Relaxed structures from a DFT study of the gas-phase ligand exchange Rh(Me-amd)(CO)2 + AlH3 → RhH(CO)2 + AlH2(Me-amd); Me-amd: N,N'-dimethylacetamidinate

They can include metastable forms and fragments. Learned potentials proposed many of the starting structures.

A free molecule (6 C, 9 H, 2 N, 2 O and 1 Rh atoms, singlet), relaxed in ωB97X-D3(BJ):
20
pbc="F F F"
Rh -0.017 -0.637 -1.602
C 2.221 -0.769 0.771
H 2.962 -1.199 0.082
H 2.757 -0.056 1.422
H 1.834 -1.59 1.403
N 1.19 -0.113 -0.003
C 0.176 0.546 0.55
C 0.033 0.851 2.014
H 0.987 0.748 2.546
H -0.695 0.158 2.465
H -0.348 1.872 2.157
N -0.741 0.856 -0.364
C -2.05 1.35 0
H -2.644 0.618 0.579
H -1.984 2.279 0.592
H -2.611 1.586 -0.916
C -1.399 -0.799 -2.848
O -2.269 -0.876 -3.584
C 0.981 -1.995 -2.405
O 1.616 -2.829 -2.86

The products' complex (1 Al, 6 C, 12 H, 2 N, 2 O and 1 Rh atoms, singlet), relaxed in ωB97X-D3(BJ):
24
pbc="F F F"
Rh -1.118 2.391 0.951
C -1.8 -1.559 -1.198
H -2.052 -2.157 -0.304
H -1.616 -2.253 -2.038
H -2.688 -0.962 -1.453
N -0.693 -0.663 -0.967
C 0.511 -1.029 -0.548
C 0.952 -2.433 -0.258
H 1.873 -2.66 -0.816
H 0.183 -3.169 -0.524
H 1.184 -2.532 0.814
N 1.295 0.034 -0.404
C 2.662 -0.028 0.048
H 3.042 0.995 0.177
H 3.324 -0.539 -0.674
H 2.759 -0.542 1.021
C -0.157 2.891 2.527
O 0.463 3.147 3.448
C -2.79 1.965 1.774
O -3.783 1.653 2.235
Al -0.132 1.192 -1.013
H 0.308 2.612 0.138
H -1.801 1.87 -0.463
H 0.074 1.779 -2.474

An intermediate (1 Al, 6 C, 12 H, 2 N, 2 O and 1 Rh atoms, singlet), relaxed in ωB97X-D3(BJ):
24
pbc="F F F"
Rh 0.254 -1.056 -1.805
C 2.413 0.203 -0.122
H 2.86 -0.441 0.658
H 2.857 -0.08 -1.085
H 2.715 1.244 0.073
N 0.963 0.051 -0.204
C 0.2 0.587 0.73
C 0.839 1.323 1.888
H 1.129 2.338 1.573
H 1.746 0.808 2.229
H 0.157 1.414 2.739
N -1.126 0.498 0.644
C -1.987 1.147 1.628
H -1.914 0.681 2.626
H -1.782 2.226 1.725
H -3.031 1.047 1.295
C -0.474 -1.897 -3.311
O -0.938 -2.384 -4.231
C 1.443 -2.526 -1.378
O 2.068 -3.428 -1.082
Al -2.005 -0.409 -0.774
H -2.293 -1.951 -0.459
H -0.852 0.137 -2.092
H -3.243 0.471 -1.266

An intermediate (1 Al, 6 C, 12 H, 2 N, 2 O and 1 Rh atoms, singlet), relaxed in ωB97X-D3(BJ):
24
pbc="F F F"
Rh -1.097 -1.028 -1.478
C 1.893 -0.393 2.024
H 2.259 -1.418 2.186
H 2.767 0.237 1.786
H 1.462 -0.049 2.978
N 0.914 -0.418 0.942
C 0.209 0.674 0.645
C 0.474 1.945 1.42
H 1.549 2.072 1.595
H -0.018 1.891 2.405
H 0.104 2.836 0.901
N -0.713 0.632 -0.297
C -1.535 1.808 -0.571
H -2.382 1.51 -1.204
H -1.964 2.242 0.346
H -0.976 2.597 -1.107
C -0.876 0.018 -3.097
O -0.657 0.598 -4.049
C -1.498 -2.615 -2.388
O -1.743 -3.596 -2.912
Al 0.674 -2.078 0.053
H 1.643 -2.269 -1.206
H 0.659 -3.251 1.136
H -1.15 -1.945 -0.107
